Relaxed point defects in MgAl4As4S (R3m)

Each is one defect in a periodic cell, named by the atoms that it adds and removes. Nearby atoms may have rearranged, and its site needn't be the most stable one. Unless it was free, the lattice is the bulk crystal's, which may come from another functional.

S in place of one Al atom (Al27As28Mg7S8, charge +3), relaxed in r2SCAN:
70
Lattice="-8.0217 -6.947 0 2.0054 -10.4205 0 0 -2.3157 16.4354" pbc="T T T"
Mg -4.034 -13.881 0.084
Mg -6.018 -10.462 0.091
Mg -1.985 -10.404 0.057
Mg -4.006 -6.952 0.072
Mg 0.043 -6.917 0.097
Mg -2.036 -3.464 0.064
Mg -0.003 -0.027 0.065
S -6.011 -15.069 0.912
S -3.995 -11.572 0.908
S -0.006 -11.581 0.933
S -6.01 -8.133 0.904
S -1.974 -8.083 0.904
S -4.035 -4.633 0.915
S -0.019 -4.613 0.92
Al -6.019 -15.053 3.228
Al -4.015 -11.575 3.224
Al -0.011 -11.578 3.237
Al -6.017 -8.116 3.218
Al -1.994 -8.097 3.219
Al -4.023 -4.63 3.228
Al -0.007 -4.62 3.237
As -6.016 -12.737 3.999
As -2.016 -12.742 4.012
As -3.998 -9.261 3.99
As 0.006 -9.264 4.011
As -6.018 -5.8 3.998
As -2.002 -5.789 4.002
As 0.001 -2.306 4.014
Al -4.007 -16.214 6.468
Al -6.025 -12.722 6.47
Al -2.021 -12.738 6.483
Al -4.012 -9.258 6.463
Al -0.012 -9.264 6.478
Al -2.009 -5.786 6.475
Al -0.004 -2.306 6.484
As -6.012 -17.343 7.293
As -4.036 -13.908 7.287
As -6.014 -10.414 7.268
As -2.008 -10.425 7.271
As 0.016 -6.955 7.286
As -4.006 -6.947 7.266
As -2.006 -3.471 7.255
Al -6.009 -17.465 9.747
Al -3.937 -13.847 9.741
Al -6.02 -10.43 9.715
Al -1.999 -10.417 9.717
Al -4.02 -6.94 9.712
Al -0.087 -6.904 9.739
Al -2.009 -3.469 9.692
As -6.017 -15.057 10.513
As -1.981 -15.05 10.534
As -4.002 -11.559 10.539
As -0.003 -11.595 10.544
As -5.989 -8.127 10.544
As -2.028 -8.114 10.54
As -0.011 -4.618 10.536
S -6.033 -15.041 12.993
Al -1.985 -14.922 12.962
Al 0.08 -11.651 12.971
Al -3.952 -11.556 12.964
Al -6.017 -8.166 12.973
Al -2.071 -8.046 12.965
Al -0.133 -4.652 12.962
As -3.978 -16.198 13.833
As -6.042 -12.767 13.829
As 0.043 -9.246 13.831
As -1.966 -12.65 13.901
As -3.996 -9.276 13.914
As -2.099 -5.798 13.905
As 0.058 -2.382 13.907

S in place of one Al atom (Al27As28Mg7S8, charge +1), relaxed in r2SCAN:
70
Lattice="-8.0217 -6.947 0 2.0054 -10.4205 0 0 -2.3157 16.4354" pbc="T T T"
Mg -4.016 -13.889 0.05
Mg -1.995 -10.415 0.007
Mg -4.011 -6.953 0.013
Mg 0 -0.01 0.013
Mg -6.015 -10.434 0.05
Mg 0.014 -6.93 0.056
S -6.015 -15.059 0.916
S -4.001 -11.571 0.916
S -0.001 -11.582 0.913
S -6.015 -8.11 0.917
S -1.998 -8.102 0.912
S -4.009 -4.638 0.914
S -0.009 -4.618 0.917
Al -6.021 -15.05 3.215
Al -4.016 -11.573 3.215
Al -0.005 -11.576 3.209
Al -6.019 -8.103 3.213
Al -2.007 -8.101 3.21
Al -4.015 -4.63 3.21
Al -0.007 -4.625 3.217
As -6.017 -12.736 4.001
As -2.006 -12.736 3.997
As -4.006 -9.26 4.002
As 0.002 -9.264 4.002
As -6.015 -5.79 4
As -2.005 -5.789 3.999
As 0.001 -2.313 4
Al -4.013 -16.21 6.475
Al -6.024 -12.731 6.479
Al -2.006 -12.734 6.47
Al -4.014 -9.259 6.478
Al -0.005 -9.263 6.477
Al -2.016 -5.784 6.473
Al -0.004 -2.316 6.474
As -6.013 -17.369 7.274
As -4.01 -13.896 7.266
As -6.015 -10.419 7.277
As -2.003 -10.423 7.273
As -4.011 -6.947 7.279
As -0.005 -6.948 7.268
As -2.004 -3.473 7.275
Al -6.019 -17.395 9.741
Al -3.988 -13.874 9.732
Al -6.02 -10.416 9.744
Al -2.005 -10.417 9.739
Al -4.023 -6.94 9.747
Al -0.048 -6.922 9.736
Al -2.01 -3.467 9.74
As -6.029 -15.04 10.436
As -4.005 -11.576 10.54
As -0.001 -4.624 10.547
As -2.001 -15.045 10.552
As 0.002 -11.578 10.553
As -6.014 -8.106 10.558
As -2.018 -8.109 10.551
S -6.049 -15.045 13.049
Al -1.976 -15.003 13.01
Al -3.968 -11.598 12.99
Al 0.039 -11.606 13.01
Al -6.014 -8.135 13.02
Al -2.049 -8.088 13.01
Al -0.04 -4.634 13.004
As -3.916 -16.24 13.91
As -6.008 -12.668 13.894
As -1.971 -12.71 13.871
As -4.025 -9.308 13.879
As -0.056 -9.277 13.9
As -2.015 -5.8 13.858
As 0.023 -2.334 13.879
Mg -2.02 -5.785 16.43

S in place of one Al atom (Al27As28Mg7S8, charge +2, atomic moments summing to 0.5 μB), relaxed in r2SCAN:
70
Lattice="-8.0217 -6.947 0 2.0054 -10.4205 0 0 -2.3157 16.4354" pbc="T T T"
Mg -1.991 -10.409 0.033
Mg -4.009 -6.953 0.043
Mg -2.026 -3.466 0.034
Mg -0.001 -0.018 0.041
Mg -4.026 -13.884 0.071
Mg -6.016 -10.446 0.071
Mg 0.029 -6.924 0.078
S -6.013 -15.064 0.918
S -3.999 -11.571 0.915
S -0.003 -11.58 0.922
S -6.012 -8.121 0.912
S -1.986 -8.092 0.908
S -4.022 -4.635 0.914
S -0.012 -4.616 0.919
Al -6.02 -15.052 3.225
Al -4.015 -11.573 3.222
Al -0.008 -11.577 3.222
Al -6.019 -8.107 3.217
Al -2.001 -8.099 3.214
Al -4.018 -4.63 3.218
Al -0.008 -4.624 3.227
As -6.017 -12.736 3.998
As -2.01 -12.74 4.003
As -4.003 -9.259 3.996
As 0.003 -9.264 4.004
As -6.015 -5.793 3.999
As -2.004 -5.79 4.001
As 0.001 -2.311 4.004
Al -4.013 -16.213 6.47
Al -6.024 -12.728 6.471
Al -2.014 -12.735 6.474
Al -4.014 -9.259 6.47
Al -0.007 -9.262 6.474
Al -2.013 -5.784 6.472
Al -0.005 -2.311 6.475
As -6.014 -17.359 7.282
As -4.022 -13.902 7.274
As -6.016 -10.417 7.271
As -2.004 -10.422 7.272
As -4.01 -6.946 7.271
As 0.005 -6.95 7.273
As -2.006 -3.471 7.266
Al -6.013 -17.429 9.742
Al -3.963 -13.86 9.733
Al -6.02 -10.423 9.728
Al -2.003 -10.417 9.728
Al -4.022 -6.941 9.728
Al -0.07 -6.913 9.732
Al -2.01 -3.469 9.718
As -6.025 -15.046 10.458
As -1.994 -15.049 10.543
As -4.004 -11.568 10.542
As 0 -11.586 10.547
As -2.023 -8.112 10.546
As -0.004 -4.622 10.542
As -6.001 -8.117 10.553
S -6.04 -15.045 13.025
Al -1.98 -14.967 12.988
Al -3.96 -11.576 12.98
Al 0.06 -11.629 12.99
Al -6.018 -8.151 12.999
Al -2.057 -8.067 12.989
Al -0.085 -4.644 12.986
As -3.945 -16.223 13.881
As -6.024 -12.714 13.865
As -1.969 -12.683 13.886
As -4.009 -9.289 13.896
As -0.007 -9.263 13.871
As -2.055 -5.799 13.885
As 0.038 -2.357 13.894

Mg in place of one S atom (Al28As28Mg8S6, charge +2), relaxed in r2SCAN:
70
Lattice="-8.0217 -6.947 0 2.0054 -10.4205 0 0 -2.3157 16.4354" pbc="T T T"
Mg -5.999 -10.452 0.046
Mg -2.016 -10.43 0.04
Mg -4.034 -6.956 0.045
Mg -0.189 -6.838 0.106
Mg -2.04 -3.473 0.056
Mg 0.005 -0.222 0.1
Mg -4.018 -13.912 0.291
S -4.008 -11.572 0.973
S -0.035 -11.595 0.964
S -5.992 -8.149 0.97
S -2.048 -8.13 0.963
S -3.998 -4.661 0.974
S -0.012 -4.582 0.962
Al -5.993 -15.04 3.054
Al -4.005 -11.564 3.276
Al -0.005 -11.582 3.272
Al -6.01 -8.116 3.278
Al -2.009 -8.106 3.269
Al -3.987 -4.64 3.278
Al 0.002 -4.616 3.271
As -6.007 -12.753 3.99
As 0.038 -9.247 3.972
As -6.017 -5.785 3.988
As -1.998 -12.742 4.052
As -3.998 -9.262 4.061
As -1.983 -5.797 4.055
As 0.004 -2.314 4.058
Al -4.024 -16.197 6.492
Al -6.011 -12.757 6.494
Al -1.997 -12.733 6.526
Al -4.009 -9.261 6.53
Al 0.032 -9.245 6.48
Al -2.001 -5.788 6.53
Al 0.002 -2.317 6.534
As -6.004 -17.366 7.311
As -3.999 -13.896 7.307
As -6.008 -10.438 7.301
As -1.978 -10.407 7.284
As -4.012 -6.942 7.305
As 0.013 -6.948 7.313
As -1.999 -3.479 7.331
Al -6.012 -17.362 9.776
Al -4.004 -13.882 9.773
Al -6.007 -10.432 9.771
Al -1.998 -10.412 9.753
Al -4.004 -6.938 9.774
Al 0.009 -6.94 9.781
Al -2.015 -3.484 9.795
As -6 -15.05 10.581
As -2.014 -15.059 10.618
As -3.99 -11.572 10.576
As 0.006 -11.58 10.569
As -6.004 -8.108 10.568
As -1.989 -8.106 10.59
As 0.008 -4.626 10.598
Al -5.998 -14.967 13.019
Al -4.012 -11.567 13.032
Al -0.082 -11.614 13.001
Al -5.941 -8.129 13.008
Al -2.087 -8.052 13.041
Al 0.005 -4.716 13.044
Al -1.953 -15.011 13.07
As -5.995 -12.71 13.917
As -2.031 -12.729 13.914
As -3.993 -9.279 13.914
As -0.016 -9.244 13.889
As -2 -5.785 13.927
As 0.005 -2.339 13.886
As -3.985 -16.204 13.967
Mg -6.028 -17.377 14.889

Mg in place of one S atom (Al28As28Mg8S6, charge -2), loosely relaxed in r2SCAN:
70
Lattice="-8.0217 -6.947 0 2.0054 -10.4205 0 0 -2.3157 16.4354" pbc="T T T"
Mg -2.052 -3.469 0.018
Mg -5.956 -10.605 0.079
Mg -1.886 -10.254 0.073
Mg -4.242 -6.91 0.064
Mg -0.193 -6.84 0.413
Mg -3.945 -13.823 0.46
Mg -0.02 -0.128 0.466
S -0.124 -11.69 0.986
S -3.84 -11.434 0.998
S -6.003 -8.323 0.997
S -2.26 -8.013 0.985
S -3.909 -4.666 0.997
S -0.071 -4.458 0.98
Al -6.166 -15.016 1.789
Al -4.044 -11.579 3.288
Al -0.062 -11.533 3.285
Al -5.995 -8.07 3.294
Al -1.991 -8.139 3.271
Al -4.022 -4.718 3.305
Al 0.074 -4.609 3.277
As -6.001 -12.909 3.829
As 0.131 -9.18 3.831
As -4.123 -16.152 3.888
As -1.946 -5.799 4.044
As -0.017 -2.285 4.043
As -2.017 -12.784 4.051
As -4.002 -9.267 4.084
Al -3.992 -16.225 6.344
Al -6.003 -12.768 6.317
Al 0.025 -9.261 6.321
Al -2.006 -12.757 6.502
Al -3.997 -9.276 6.523
Al -1.977 -5.814 6.499
Al 0.012 -2.313 6.494
As -5.997 -17.353 7.264
As -4.017 -13.926 7.269
As -6.005 -10.467 7.288
As -1.955 -10.428 7.293
As -4.001 -6.952 7.32
As 0.047 -6.974 7.277
As -1.985 -3.492 7.33
Al -6.003 -17.358 9.731
Al -4.013 -13.898 9.736
Al -6.006 -10.435 9.756
Al -1.978 -10.425 9.758
Al 0.027 -6.952 9.753
Al -4.004 -6.946 9.784
Al -1.996 -3.477 9.795
As -5.994 -15.063 10.607
As -2.008 -15.048 10.61
As -3.988 -11.587 10.583
As 0.035 -11.575 10.604
As -6.013 -8.112 10.589
As -1.973 -8.112 10.602
As 0.021 -4.637 10.617
Al -6.004 -15.041 13.086
Al -2.012 -15.041 13.093
Al -4.004 -11.575 13.069
Al 0.005 -11.582 13.08
Al -6.008 -8.099 13.07
Al -2.014 -8.103 13.089
Al 0.015 -4.629 13.107
As -5.993 -12.739 13.92
As -1.992 -12.724 13.914
As -4.011 -9.265 13.906
As -2 -5.789 13.884
As -4.002 -16.217 14.012
As 0.017 -9.265 13.997
As 0.017 -2.303 14.013
Mg -6.054 -17.356 15.551

Mg in place of one S atom (Al28As28Mg8S6, charge +1, atomic moments summing to 0.3 μB), loosely relaxed in r2SCAN:
70
Lattice="-8.0217 -6.947 0 2.0054 -10.4205 0 0 -2.3157 16.4354" pbc="T T T"
Mg -2.031 -10.469 0.058
Mg -6.033 -10.42 0.057
Mg 1.973 -10.437 0.117
Mg -4.014 -6.945 0.059
Mg -2.025 -3.511 0.061
Mg 0.014 -7.006 0.171
Mg -4.245 -14.028 0.438
S -4.052 -11.6 0.972
S -0.012 -11.607 0.951
S -6.032 -8.092 0.959
S -2.02 -8.144 0.953
S 0.003 -4.66 0.962
S -4.045 -4.641 0.969
Al -5.904 -14.959 3.021
Al -4.018 -11.552 3.273
Al 0.006 -11.555 3.257
Al -6.005 -8.083 3.269
Al -1.979 -8.109 3.257
Al -3.991 -4.637 3.27
Al 0.022 -4.617 3.272
As -1.993 -12.725 4.035
As -3.99 -9.242 4.046
As 0.094 -9.215 3.954
As -5.998 -5.777 4.043
As -1.976 -5.791 4.041
As 0.012 -2.303 4.047
As -5.998 -12.715 4.064
Al -4.01 -16.196 6.51
Al -6.008 -12.728 6.523
Al -2.001 -12.726 6.507
Al -4.004 -9.252 6.515
Al 0.039 -9.238 6.451
Al -1.997 -5.784 6.513
Al 0.007 -2.311 6.522
As -6.005 -17.362 7.311
As -3.996 -13.887 7.32
As -6.001 -10.413 7.32
As -1.972 -10.401 7.273
As -4.001 -6.938 7.308
As 0.014 -6.946 7.308
As -2 -3.472 7.316
Al -2.006 -10.415 9.744
Al -6.015 -17.365 9.775
Al -4.001 -13.885 9.781
Al -6.01 -10.422 9.781
Al 0.001 -6.952 9.769
Al -4.003 -6.942 9.77
Al -2.016 -3.488 9.78
As -6.003 -15.052 10.579
As -2.01 -15.064 10.617
As -3.996 -11.573 10.582
As -0.002 -11.584 10.556
As -6.003 -8.103 10.574
As -1.997 -8.111 10.582
As 0.005 -4.641 10.576
Al -6.004 -14.98 13.027
Al -4.015 -11.576 13.045
Al -0.09 -11.621 12.994
Al -5.947 -8.135 13.017
Al -2.082 -8.068 13.035
Al -0.006 -4.722 13.024
Al -1.974 -15.033 13.078
As -6.006 -12.715 13.913
As -2.034 -12.745 13.919
As -3.994 -9.286 13.917
As -0.044 -9.238 13.884
As -2.006 -5.796 13.92
As 0.001 -2.384 13.85
As -3.987 -16.209 14.002
Mg -6.052 -17.409 14.778

Mg in place of one S atom (Al28As28Mg8S6, charge -1, atomic moments summing to 0.9 μB), relaxed in r2SCAN:
70
Lattice="-8.0217 -6.947 0 2.0054 -10.4205 0 0 -2.3157 16.4354" pbc="T T T"
Mg -1.992 -3.477 0.044
Mg -5.998 -10.488 0.063
Mg -1.964 -10.394 0.061
Mg -4.068 -6.935 0.06
Mg -4.144 -14.002 0.448
Mg 0.125 -7.055 0.43
Mg -6.005 -17.187 0.453
S -3.958 -11.556 0.958
S -0.016 -11.615 0.952
S -6.005 -8.182 0.953
S -2.078 -8.093 0.963
S -3.952 -4.641 0.963
S -0.011 -4.609 0.96
Al -6.017 -15.061 2.557
Al -4.05 -11.586 3.257
Al -0.03 -11.546 3.252
Al -6.009 -8.076 3.252
Al -2.001 -8.136 3.262
Al -4.015 -4.666 3.264
Al 0.037 -4.626 3.261
As -4.072 -16.168 3.959
As -6.015 -12.835 3.964
As -2.014 -12.749 4.035
As 0.072 -9.217 3.956
As -1.982 -5.8 4.041
As -0.006 -2.299 4.031
As -4.016 -9.27 4.059
Al -4.022 -16.202 6.424
Al -6.023 -12.747 6.426
Al 0.001 -9.252 6.423
Al -2.016 -12.738 6.497
Al -4.02 -9.264 6.513
Al -2.003 -5.796 6.501
Al -0.001 -2.306 6.492
As -6.015 -17.357 7.292
As -4.018 -13.901 7.297
As -6.021 -10.438 7.302
As -1.991 -10.418 7.298
As 0.011 -6.954 7.304
As -4.021 -6.942 7.303
As -2.001 -3.475 7.309
Al -6.019 -17.361 9.754
Al -4.015 -13.888 9.759
Al -6.018 -10.424 9.765
Al -2.006 -10.42 9.761
Al -4.013 -6.941 9.765
Al 0.001 -6.945 9.765
Al -2.009 -3.474 9.773
As -6.01 -15.054 10.587
As -2.007 -15.05 10.59
As -4.005 -11.578 10.586
As 0.007 -11.578 10.583
As -6.014 -8.105 10.575
As -1.999 -8.107 10.584
As 0.005 -4.632 10.593
Al -0.034 -11.595 13.048
Al -5.98 -8.126 13.039
Al -6.013 -15.009 13.051
Al -1.978 -15.03 13.059
Al -4.012 -11.576 13.06
Al -2.04 -8.083 13.053
Al 0.006 -4.661 13.063
As -6.004 -12.725 13.91
As -2.013 -12.737 13.906
As -3.995 -9.273 13.904
As -1.998 -5.787 13.895
As -3.971 -16.2 13.957
As -0.026 -9.243 13.954
As 0.013 -2.349 13.955
Mg -6.012 -17.37 15.009

Mg in place of one As atom (Al28As27Mg8S7, charge +1, atomic moments summing to 0.7 μB), loosely relaxed in r2SCAN:
70
Lattice="-8.0217 -6.947 0 2.0054 -10.4205 0 0 -2.3157 16.4354" pbc="T T T"
S -5.996 -8.107 0.822
S -6.016 -15.06 0.859
S -4.004 -11.601 0.862
S 0.012 -11.576 0.871
S -1.969 -8.114 0.9
S -4.016 -4.648 0.874
S 0.006 -4.627 0.878
Al -5.996 -8.105 3.107
Al -6.025 -15.063 3.159
Al -4.006 -11.589 3.161
Al 0.004 -11.581 3.168
Al -1.981 -8.111 3.205
Al -4.018 -4.643 3.174
Al 0.012 -4.624 3.179
As -3.998 -9.269 3.949
As 0.033 -2.286 3.948
As -2 -12.754 3.963
As -6.007 -12.747 3.957
As 0.029 -9.29 4.022
As -6.031 -5.821 3.95
As -1.99 -5.78 3.96
Al -4.114 -16.472 6.418
Al -6.019 -12.759 6.431
Al -2.035 -12.819 6.441
Al -3.978 -9.249 6.435
Al -1.958 -5.689 6.423
Al 0.174 -2.1 6.414
Al -0.016 -9.299 6.523
As -4.077 -14.057 7.223
As -5.983 -10.415 7.238
As -3.97 -6.909 7.224
As -1.892 -3.325 7.229
As -2.051 -10.502 7.256
As -0.014 -6.928 7.251
Mg -6.147 -17.288 8.693
Al -4.01 -13.907 9.695
Al -6.031 -10.429 9.707
Al -2.055 -10.406 9.719
Al -4.012 -6.905 9.692
Al -0.047 -6.936 9.713
Al -1.976 -3.459 9.7
As -6.055 -8.073 10.415
As -6.035 -15.07 10.455
As -1.982 -15.022 10.503
As -4.03 -11.597 10.521
As 0.008 -11.544 10.463
As -2.035 -8.099 10.518
As 0.002 -4.636 10.526
Al -6.024 -17.358 11.562
Al -1.989 -15.051 12.975
Al -6.022 -14.962 13.008
Al -4.021 -11.58 12.991
Al -0.089 -11.611 13.016
Al -5.938 -8.15 12.98
Al -2.002 -8.075 12.987
Al -0.024 -4.627 12.992
As -4.006 -16.22 13.755
As -2.05 -12.758 13.845
As -6.023 -12.692 13.841
As -3.955 -9.277 13.826
As 0.005 -9.259 13.779
As -2.005 -5.78 13.834
As 0.001 -2.297 13.762
Mg -4.008 -16.231 16.359
Mg -6.005 -12.75 16.405
Mg -2.002 -12.739 16.417
Mg -8.015 -9.261 16.36
Mg -3.97 -9.275 16.401
Mg 0.01 -9.257 16.378
Mg -2.008 -5.794 16.405

Mg in place of one As atom (Al28As27Mg8S7, charge +3), relaxed in r2SCAN:
70
Lattice="-8.0217 -6.947 0 2.0054 -10.4205 0 0 -2.3157 16.4354" pbc="T T T"
Mg -6.019 -10.424 0.049
Mg -4.023 -13.916 0.089
Mg -1.998 -10.406 0.088
Mg 1.989 -10.417 0.099
Mg 0.001 -6.96 0.104
Mg -4.001 -6.938 0.093
Mg -2.03 -3.467 0.098
S -4.029 -11.573 0.889
S -0.008 -11.578 0.95
S -6.017 -8.127 0.895
S 0.012 -4.618 0.897
S -6.023 -15.057 0.959
S -2.008 -8.101 0.951
S -4.021 -4.632 0.953
Al -4.029 -11.573 3.218
Al -0.012 -11.575 3.25
Al -6.021 -8.12 3.22
Al -2.012 -8.101 3.25
Al -4.018 -4.633 3.249
Al 0.009 -4.621 3.221
Al -6.024 -15.057 3.256
As -6.016 -12.738 4.015
As -2.017 -12.737 4.011
As -4.012 -9.269 4.014
As -0.006 -9.265 4.036
As -6.016 -5.806 4.009
As -1.992 -5.782 4.007
As 0 -2.315 4.012
Al -4.008 -16.219 6.475
Al -6.02 -12.733 6.483
Al -2.01 -12.737 6.479
Al -4.016 -9.257 6.482
Al -0.011 -9.267 6.496
Al -2.006 -5.784 6.474
Al -0.002 -2.31 6.48
As -6.013 -17.364 7.287
As -4.011 -13.9 7.276
As -6.015 -10.422 7.285
As -2.015 -10.431 7.297
As -4.001 -6.946 7.279
As 0.003 -6.946 7.283
As -1.996 -3.473 7.287
Al -6.018 -17.415 9.728
Al -3.953 -13.932 9.712
Al -6.016 -10.351 9.721
Al -1.957 -10.397 9.739
Al -0.058 -6.976 9.719
Al -4.005 -6.942 9.726
Al -2.054 -3.431 9.734
As -1.979 -15.068 10.589
As -6.012 -15.049 10.573
As -4.011 -11.586 10.572
As 0.013 -11.571 10.614
As -6.002 -8.077 10.58
As -2.023 -8.113 10.59
As 0.008 -4.631 10.581
Mg -6.011 -12.733 12.061
Al -6.029 -15.42 13.033
Al -2.033 -15.05 13.044
Al -3.673 -11.389 13.029
Al -5.995 -8.11 13.026
Al -2.014 -8.095 13.041
Al -0.348 -4.435 13.039
Al 0.035 -11.563 13.084
As -3.988 -16.232 13.938
As -1.949 -12.756 13.935
As -4.018 -9.215 13.94
As -2.07 -5.83 13.947
As 0.047 -2.249 13.948
As -0.048 -9.253 13.954

Mg in place of one As atom (Al28As27Mg8S7, charge +5), relaxed in r2SCAN:
70
Lattice="-8.0217 -6.947 0 2.0054 -10.4205 0 0 -2.3157 16.4354" pbc="T T T"
Mg -4.035 -13.939 0.125
Mg -2.001 -10.387 0.128
Mg 1.974 -10.43 0.126
Mg 0.022 -6.965 0.131
Mg -3.965 -6.935 0.122
Mg -2.04 -3.437 0.118
Mg -6.014 -10.419 0.797
S -4.015 -4.629 0.945
S -6.024 -15.072 0.96
S -3.968 -11.619 0.957
S -0.015 -11.568 0.953
S -1.99 -8.095 0.954
S -6.004 -8.047 0.954
S -0.054 -4.644 0.955
Al -4.018 -4.631 3.246
Al -6.036 -15.051 3.262
Al -3.977 -11.605 3.285
Al 0 -11.57 3.254
Al -6.015 -8.06 3.282
Al -2.008 -8.11 3.256
Al -0.043 -4.647 3.282
As -4.016 -16.184 4.035
As -1.975 -12.752 4.039
As -6.019 -12.732 4.013
As -4.012 -9.274 4.006
As -0.006 -9.269 4.034
As -2.027 -5.803 4.035
As 0.009 -2.315 4.006
Al -4.006 -16.211 6.483
Al -6.022 -12.733 6.472
Al -1.993 -12.748 6.486
Al -4.014 -9.257 6.465
Al -0.014 -9.27 6.48
Al -2.023 -5.795 6.483
Al 0.005 -2.307 6.465
As -6.018 -17.361 7.276
As -4.008 -13.894 7.262
As -6.011 -10.421 7.259
As -2.014 -10.438 7.281
As -4.012 -6.955 7.273
As -0.001 -6.951 7.256
As -1.98 -3.48 7.286
Al -6.027 -17.487 9.687
Al -3.908 -13.96 9.665
Al -1.907 -10.369 9.693
Al -6.009 -10.3 9.667
Al -0.108 -7 9.661
Al -4.012 -6.95 9.691
Al -2.095 -3.406 9.698
As -6.017 -15.059 10.527
As -4.003 -11.587 10.545
As 0.014 -4.631 10.537
As -1.969 -15.086 10.578
As 0.003 -11.578 10.642
As -5.999 -8.065 10.581
As -2.043 -8.113 10.582
Mg -6.008 -12.749 11.64
Al -6.038 -15.739 12.895
Al -3.398 -11.218 12.899
Al -0.61 -4.273 12.896
Al -2.055 -15.057 13.014
Al -5.987 -8.113 13.013
Al -2.018 -8.057 13.016
Al 0.008 -11.562 13.124
As -4.002 -9.199 13.95
As -2.073 -5.803 13.942
As -3.989 -16.224 13.95
As -1.972 -12.783 13.953
As -0.07 -9.235 13.959
As 0.052 -2.264 13.953

Mg in place of one As atom (Al28As27Mg8S7, charge -1), loosely relaxed in r2SCAN:
70
Lattice="-8.0217 -6.947 0 2.0054 -10.4205 0 0 -2.3157 16.4354" pbc="T T T"
Mg -6.03 -10.38 0.001
Mg -4.011 -6.909 0.018
Mg -5.983 -17.114 0.103
S -3.933 -11.523 0.746
S -0.089 -4.585 0.765
S 0.06 -11.472 0.913
S -2.008 -8.088 0.908
S -6.032 -8.044 0.92
S -4.045 -4.583 0.901
S -6.024 -14.807 1.079
Al -3.986 -11.988 2.992
Al -0.051 -4.99 3.017
Al 0.098 -11.417 3.213
Al -1.998 -8.218 3.214
Al -6.041 -7.979 3.227
Al -4.064 -4.641 3.217
Al -5.996 -13.765 3.591
As -4.084 -9.417 3.944
As -4.165 -16.019 3.98
As -1.855 -12.713 3.971
As 0.168 -9.043 3.982
As -2.124 -5.895 3.978
As 0.021 -2.415 3.956
Mg -6.036 -11.12 4.589
Al -6.013 -13.171 6.346
Al -3.983 -16.279 6.413
Al -2.009 -12.813 6.443
Al -0.023 -9.324 6.427
Al -4.003 -9.369 6.46
Al -2.006 -5.889 6.452
Al -0.018 -2.382 6.465
As -6.022 -10.61 7.221
As -6.003 -17.431 7.252
As -3.946 -14.015 7.338
As -1.994 -10.518 7.269
As -4.013 -7.059 7.26
As -2.007 -3.569 7.264
As -0.045 -7.063 7.356
Al -6.013 -17.434 9.723
Al -6.023 -10.522 9.745
Al -1.999 -10.484 9.748
Al -4.012 -7.029 9.739
Al -2.002 -3.547 9.74
Al -3.994 -13.971 9.781
Al -0.018 -7.02 9.802
As 0.017 -11.65 10.538
As -6.015 -8.197 10.53
As -6.009 -15.124 10.56
As -1.985 -15.136 10.557
As -3.999 -11.646 10.557
As -2.016 -8.183 10.591
As 0.001 -4.696 10.59
Al -6.018 -15.099 13.038
Al -1.999 -15.102 13.027
Al -4.012 -11.617 13.043
Al 0.021 -11.62 13.019
Al -6.023 -8.162 13.028
Al -2.021 -8.149 13.068
Al 0.001 -4.648 13.085
As -4.001 -16.266 13.818
As -1.982 -12.777 13.805
As 0.001 -9.315 13.838
As -6.009 -12.779 13.859
As -4.017 -9.311 13.88
As -2.006 -5.823 13.861
As 0.01 -2.331 13.924
Mg -4.077 -16.187 16.387
Mg -1.934 -12.671 16.364
Mg 0.037 -9.25 16.408
Mg -2.074 -5.691 16.425

Mg in place of one As atom (Al28As27Mg8S7, charge -3), loosely relaxed in r2SCAN:
70
Lattice="-8.0217 -6.947 0 2.0054 -10.4205 0 0 -2.3157 16.4354" pbc="T T T"
Mg -2.046 -10.476 0.044
Mg 1.99 -10.358 0.045
Mg -4.01 -6.955 0.055
Mg -1.919 -3.502 0.054
S -5.995 -14.946 0.685
S -4.094 -11.639 0.694
S 0.11 -4.703 0.728
S 0.005 -11.587 0.937
S -6.039 -8.079 0.924
S -2.021 -8.148 0.926
S -3.954 -4.636 0.928
Mg -5.981 -12.757 1.787
Al -0.016 -11.587 3.294
Al -6.044 -8.1 3.295
Al -2.011 -8.123 3.296
Al -4.002 -4.627 3.298
As -4.068 -16.165 3.98
Al -6.037 -14.387 4.006
As -2.085 -12.711 3.993
Al -4.597 -11.905 4.008
As -4.032 -9.335 3.995
As 0.071 -9.229 3.985
As -1.923 -5.769 4
Al 0.558 -4.984 3.973
As -0.005 -2.413 3.994
Al -6.024 -12.743 6.16
Al -4.004 -16.171 6.444
Al -2.018 -12.761 6.449
Al -0.037 -9.238 6.449
Al 0.024 -2.297 6.448
Al -4.06 -9.254 6.455
Al -2.004 -5.816 6.454
As -6.02 -17.345 7.265
As -4.036 -13.868 7.303
As -6.027 -10.46 7.299
As -2.024 -10.425 7.267
As -4.023 -6.94 7.289
As 0.02 -6.93 7.299
As -1.991 -3.476 7.255
Al -6.016 -17.356 9.718
Al -3.999 -13.888 9.736
Al -6.018 -10.419 9.728
Al -2.008 -10.411 9.718
Al -4.025 -6.936 9.736
Al -0.018 -6.945 9.733
Al -1.998 -3.471 9.696
As -6.012 -15.045 10.541
As 0.007 -11.584 10.529
As -1.979 -15.041 10.553
As -3.994 -11.569 10.557
As -6.018 -8.112 10.554
As -2.023 -8.101 10.559
As -0.005 -4.628 10.551
Al -6.019 -15.044 13
Al -1.979 -15.034 13.016
Al -3.986 -11.56 13.019
Al 0 -11.588 13
Al -6.023 -8.117 13.017
Al -2.033 -8.088 13.023
Al -0.02 -4.613 13.013
As -3.985 -16.212 13.741
As -6.01 -12.71 13.747
As -0.016 -9.267 13.749
As -1.987 -12.73 13.872
As -4.013 -9.259 13.888
As -1.997 -5.783 13.883
As -0.002 -2.314 13.872
Mg -3.9 -16.263 16.27
Mg -6.015 -12.644 16.281
Mg -0.076 -9.325 16.286
